Relaxed structures: In0.25Ga0.75P/Al0.8125Ga0.1875As0.125P0.875 on GaP(110)

Each layer is strained to the substrate's lattice, and an alloy is one quasirandom cell.

Bulk Al0.8125Ga0.1875As0.125P0.875, strained in its (110) plane (13 Al, 2 As, 3 Ga and 14 P atoms), relaxed in r2SCAN+rVV10:
32
Lattice="7.6863 0 0 0 10.87 0 0 0 7.7983" pbc="T T T"
Al 7.685 0.005 0.977
As 1.918 4.08 0.983
P 5.771 4.079 0.982
Al 3.886 5.476 0.973
Al 7.646 5.486 0.979
P 1.914 9.493 0.98
P 5.773 9.492 0.981
Al 3.845 10.835 1.02
P 3.851 1.344 2.931
P 7.678 1.343 2.932
Al 5.766 2.721 2.928
P 3.851 6.799 2.933
P 7.68 6.799 2.933
Al 1.918 8.148 2.926
Al 5.77 8.158 2.933
Al 1.921 2.687 2.967
Ga 3.852 10.831 4.834
P 1.914 4.087 4.863
P 5.772 4.082 4.866
Ga 3.848 5.44 4.875
Al 7.683 5.452 4.869
P 1.914 9.495 4.868
P 5.774 9.494 4.867
Al 7.68 10.868 4.872
As 3.844 1.341 6.821
P 7.677 1.342 6.816
Al 1.876 2.729 6.779
Ga 5.8 2.757 6.819
P 3.85 6.801 6.815
P 7.681 6.802 6.814
Al 1.924 8.158 6.821
Al 5.764 8.167 6.815

A superlattice of the two layers (26 Al, 4 As, 30 Ga, 8 In and 60 P atoms), relaxed in r2SCAN:
128
Lattice="7.6863 0 0 0 10.87 0 0 0 31.495" pbc="T T T"
P 5.776 4.123 0.874
P 1.916 4.16 0.918
P 2.008 9.432 0.868
In 7.663 10.854 0.94
Ga 3.864 5.469 0.951
Ga 7.67 5.488 0.978
P 5.688 9.336 1.024
Ga 3.873 10.787 1.026
P 3.845 1.146 3.019
In 1.945 2.748 3
In 5.744 2.748 2.985
P 3.928 6.661 3.007
P 7.598 6.682 3.022
In 1.928 8.143 3.013
Ga 5.752 8.105 3.045
P 0.002 1.228 3.093
Ga 3.856 5.46 5.031
Ga 7.671 5.451 5.044
P 5.762 9.454 5.018
Ga 7.665 10.841 5.049
P 1.934 4.147 5.078
P 5.751 4.122 5.084
P 1.921 9.539 5.103
Ga 3.862 10.841 5.053
P 7.675 1.436 6.888
P 3.858 1.351 6.982
Ga 1.942 2.739 6.954
Ga 5.746 2.741 6.958
P 3.843 6.786 6.963
P 7.684 6.81 6.975
Ga 1.935 8.127 6.964
Ga 5.75 8.126 6.969
P 1.919 4.126 8.858
P 5.764 4.1 8.861
Ga 3.855 5.449 8.913
Ga 7.67 5.453 8.909
P 2.008 9.452 8.865
Ga 3.864 10.827 8.91
In 7.662 10.864 8.939
P 5.677 9.367 8.958
P 3.84 1.155 10.931
P 7.596 6.671 10.943
In 1.947 2.761 10.964
In 5.738 2.758 10.99
P 3.924 6.638 10.97
In 1.931 8.132 10.989
Ga 5.743 8.092 10.956
P 0.001 1.246 11.091
P 5.761 9.448 12.919
P 1.923 4.158 13.042
Ga 3.856 5.471 13.018
Ga 7.665 5.47 12.983
Ga 3.864 10.832 12.953
Ga 7.658 10.831 13.023
P 5.756 4.127 13.092
P 1.919 9.538 13.071
P 3.856 1.348 14.87
P 7.668 1.349 14.924
Ga 1.919 2.686 14.867
P 3.847 6.837 14.934
P 7.677 6.829 14.912
Ga 5.763 8.183 14.9
Ga 5.761 2.723 14.957
Ga 1.918 8.173 14.967
Al 3.841 0.024 16.834
Al 7.645 5.475 16.846
P 5.762 9.532 16.845
Al 7.684 0.02 16.873
As 1.922 4.071 16.859
P 5.76 4.08 16.887
Al 3.881 5.48 16.864
P 1.921 9.533 16.889
P 3.851 1.357 18.79
P 7.675 1.361 18.822
Al 5.762 2.736 18.827
P 3.848 6.815 18.811
P 7.679 6.814 18.791
Al 1.919 8.168 18.811
Al 5.765 8.178 18.79
Al 1.922 2.7 18.854
P 1.914 4.109 20.742
Al 7.683 5.478 20.74
P 1.913 9.51 20.75
P 5.777 9.503 20.738
Ga 3.854 10.843 20.699
Al 7.68 0.012 20.751
P 5.773 4.105 20.75
Ga 3.849 5.461 20.755
As 3.845 1.357 22.691
P 7.678 1.362 22.686
Al 1.879 2.75 22.657
Ga 5.8 2.776 22.693
P 3.85 6.819 22.693
P 7.682 6.818 22.692
Al 1.925 8.174 22.696
Al 5.764 8.183 22.694
Al 0 0.02 24.634
P 5.771 4.099 24.649
Al 3.886 5.497 24.647
P 1.915 9.513 24.643
As 1.921 4.097 24.665
Al 7.648 5.504 24.659
P 5.775 9.509 24.659
Al 3.847 10.853 24.695
P 3.854 1.35 26.619
P 7.677 1.352 26.581
Al 1.922 2.692 26.642
Al 5.766 2.73 26.579
P 3.853 6.833 26.596
P 7.682 6.822 26.616
Al 1.918 8.176 26.586
Al 5.774 8.189 26.625
Al -0.001 0.023 28.526
P 1.926 4.098 28.532
P 5.768 4.107 28.492
Al 0.004 5.46 28.547
Ga 3.848 5.451 28.516
P 1.915 9.516 28.527
Ga 3.852 10.855 28.546
P 5.779 9.512 28.584
P 0.002 1.454 30.395
Ga 5.788 2.797 30.438
Al 1.942 8.129 30.437
Al 1.903 2.805 30.494
P 0.003 6.801 30.502
P 3.847 6.77 30.467
Al 5.752 8.126 30.504
As 3.85 1.364 30.555
